LiAgSiSSe2 (P21)

LiAgSiSSe2 was built from Cu2SiSSe2 (Cmc21; itself a constructed crystal) by replacing 50% of the Cu by Ag in an ordered pattern, then replacing Cu by Li.

The geometry is from HSE06 (VASP, 520 eV cutoff) under symmetry constraints. Single-point runs followed with r2SCAN+D3(BJ) (GPAW) and the hybrid SOGGA11-X (VASP). Values from r2SCAN (VASP) follow a separate relaxation.

Computing times, on virtual CPUs of a shared Intel Xeon server
Method | k-points | One run
HSE06 (VASP) | 2×2×2 | not given
r2SCAN (VASP) | 4×4×4 | not given
r2SCAN+D3(BJ) (GPAW) | 4×4×4 | 2.7 min on 6 CPUs
SOGGA11-X (VASP) | 2×2×2 | not given
One run is the wall time to compute the 12-atom cell from scratch, at fixed geometry with those k-points, plus any analysis of its bands, orbitals and charges, which differs between methods. Semilocal runs correct the energies, forces and stresses of HSE06 (VASP) for a coarse k-mesh, and a single run's time leaves them out.

The formation energy's elemental references include the S8 molecule. Optical values are for the mean permittivity over polarisations, from direct transitions, broadened by 0.1 eV or more, and lack excitons, local fields and phonons. They have a k-mesh of their own (6×6×6), which can leave them a few per cent off. For SOGGA11-X they come from the transitions of r2SCAN, all moved by the difference between the direct gaps, which can jump by a few tenths of an eV where that gap changes its k-point or its bands. For HSE06 they come from its own bands, often on a coarser mesh. The onset of absorption is not the band gap. In tests on known crystals, it was typically 23% too low in PBEsol and 8% too low in r2SCAN, but 9% too high with the hybrid HSE06. In tests on transparent crystals, the index at 589 nm was typically 11% too high in PBEsol and 6% too high in r2SCAN, and 3 or 4% off with the hybrid HSE06. In tests on known crystals, the index and extinction at 193 nm were typically 0.1 off, and at times 0.6. A method whose gap is too narrow can find absorption in a crystal that is really transparent at that wavelength. SOGGA11-X is a global hybrid GGA of the Minnesota family, with many parameters that were fitted to molecules. SOGGA11-X typically makes a semiconductor's gap 1.6 eV too wide. The HSE06 k-mesh is coarse, which can put its gap about 0.1 eV off.

Property | HSE06 | r2SCAN | r2SCAN+D3(BJ) | SOGGA11-X
Band gap (eV) | 2.91 | 2.30 | 2.29 | 4.80
Formation energy (eV/atom) | −0.717 | −0.723 | n/a | n/a
Volume per atom (Å³) | 22.61 | 22.48 | n/a | n/a
Onset of strong absorption (10 per μm), in eV | 3.48 | 2.86 | n/a | 5.11
Reflectance at 589 nm (%) | 17.2 | 21.2 | n/a | 13.8
Refractive index at 589 nm | 2.42 | 2.71 | n/a | 2.18
Extinction coefficient at 193 nm | 1.38 | 1.34 | n/a | 0.90

In HSE06 the gap is indirect. PBEsol in the program VASP disagrees on the reflectance at 589 nm, giving 28.7%.

Monoclinic, P21 (No. 4), with a = 7.024 Å, b = 6.215 Å, c = 7.127 Å, β = 119.3°
Si 2a (0.001, 0.484, 0.352)
S 2a (0.011, 0.344, 0.638)
Li 2a (0.693, 0.984, 0.006)
Ag 2a (0.307, 0.988, 0.293)
Se 2a (0.693, 0.382, 0.064), 2a (0.306, 0.411, 0.344)

Li has 1 S at 2.52 and 3 Se at 2.51 to 2.59 Å; Si has 2 S at 2.19 to 2.24 and 2 Se at 2.22 Å; Ag has 1 S at 2.66 and 3 Se at 2.63 to 2.72 Å.